Relaxed surfaces of VO4H3 (P1)

Miller indices refer to the conventional cell with roughly a = 6.0 Å, b = 3.6 Å, c = 24.8 Å, alpha = 87.9°, beta = 86.5°, gamma = 107.3°. A slab's termination, or an adsorbate's site, needn't be the most stable one. Unless it was free, the lattice is the bulk crystal's, which may come from another functional.

A (001) slab (36 H, 48 O and 12 V atoms), relaxed in r2SCAN+rVV10 with the first 52 atoms held:
96
Lattice="3.5877 0 0 -1.7768 5.7978 0 0 0 59.9236" pbc="T T F"
V -0.699 2.407 19.048
O 2.896 0.401 19.364
O 1.1 2.019 19.424
O -0.677 4.118 19.479
V 1.111 0.064 19.791
O 1.127 0.079 21.373
O 2.858 2.341 21.613
H 0.872 4.649 21.872
H 0.018 2.877 21.974
H 1.819 3.465 22.247
H 2.805 1.599 22.256
O 1.065 4.02 22.58
H 1.281 5.529 23.502
O 3.053 0.663 23.805
H 2.3 0.706 24.427
H 0.481 0.474 25.183
H -0.575 5.003 25.691
O 1.201 0.172 25.788
O -0.64 2.885 25.862
V -0.641 2.737 27.438
O 1.154 2.34 27.824
O 2.948 0.762 27.859
O -0.626 4.416 27.978
V 1.153 0.379 28.282
O 1.153 0.423 29.86
O -0.642 2.643 30.063
V -0.641 2.689 31.639
O -0.624 4.451 31.937
O 2.948 0.731 32.1
O 1.155 2.309 32.071
V 1.154 0.329 32.478
O 1.155 0.168 34.055
O -0.593 2.933 34.161
H -0.585 3.901 34.225
H 2.274 2.65 34.781
H 0.503 2.392 35.418
O 1.244 2.303 36.056
H 1.171 3.078 36.666
H 1.104 1.018 37.165
O 1.031 4.243 37.884
H 1.75 4.918 37.938
O 1.001 0.454 37.97
H -0.052 5.588 37.963
H 1.036 3.761 38.731
H 0.827 1.469 39.336
H -0.287 2.381 39.911
O 0.667 2.228 39.955
O -0.991 4.599 40.255
V -1.005 4.559 41.831
O 2.59 2.552 42.147
O 0.794 4.171 42.207
O 0.794 0.471 42.262
O 3.244 0.419 7.311
V 3.246 0.523 8.867
O -0.326 2.337 9.089
O 1.453 0.12 9.306
O 1.469 4.355 9.371
V -0.326 3.95 9.771
O -0.323 3.721 11.341
O 3.291 0.797 11.372
H -0.271 1.764 11.47
H 2.574 0.511 11.995
H 0.8 0.245 12.639
O 1.548 0.152 13.267
H 1.48 0.922 13.885
H -0.366 4.655 14.378
O 1.336 2.083 15.098
H 2.054 2.758 15.155
H 0.252 3.428 15.178
O -0.472 4.092 15.182
H 1.337 1.602 15.946
H -0.651 5.111 16.551
H 0.014 0.224 17.132
O 0.969 0.077 17.164
O -0.685 2.448 17.471
V 0.805 2.215 42.576
O 0.821 2.231 44.156
O -1.033 4.488 44.394
H 2.349 1.003 44.651
H -0.287 5.026 44.756
H -1.089 3.75 45.041
H 1.515 5.614 45.03
O 2.537 0.371 45.358
H 2.751 1.88 46.289
O -0.849 2.814 46.586
H 1.988 2.854 47.212
H 0.175 2.621 47.968
H 0.907 1.355 48.462
O 0.897 2.322 48.57
O -0.944 5.159 48.589
V -0.947 4.944 50.161
O 2.644 2.979 50.633
O 0.85 4.542 50.566
O 0.844 0.763 50.835
V 0.849 2.575 51.07
O 0.849 2.672 52.626
